Relaxed crystal structures

Ca2CdN2 (I4/mmm), relaxed in r2SCANh:
{"group": "I4/mmm", "cell": {"a": 3.567, "c": 13.433}, "sites": [["Ca", "4e", 0, 0, 0.3302], ["Cd", "2a", 0, 0, 0], ["N", "4e", 0, 0, 0.1523]]}
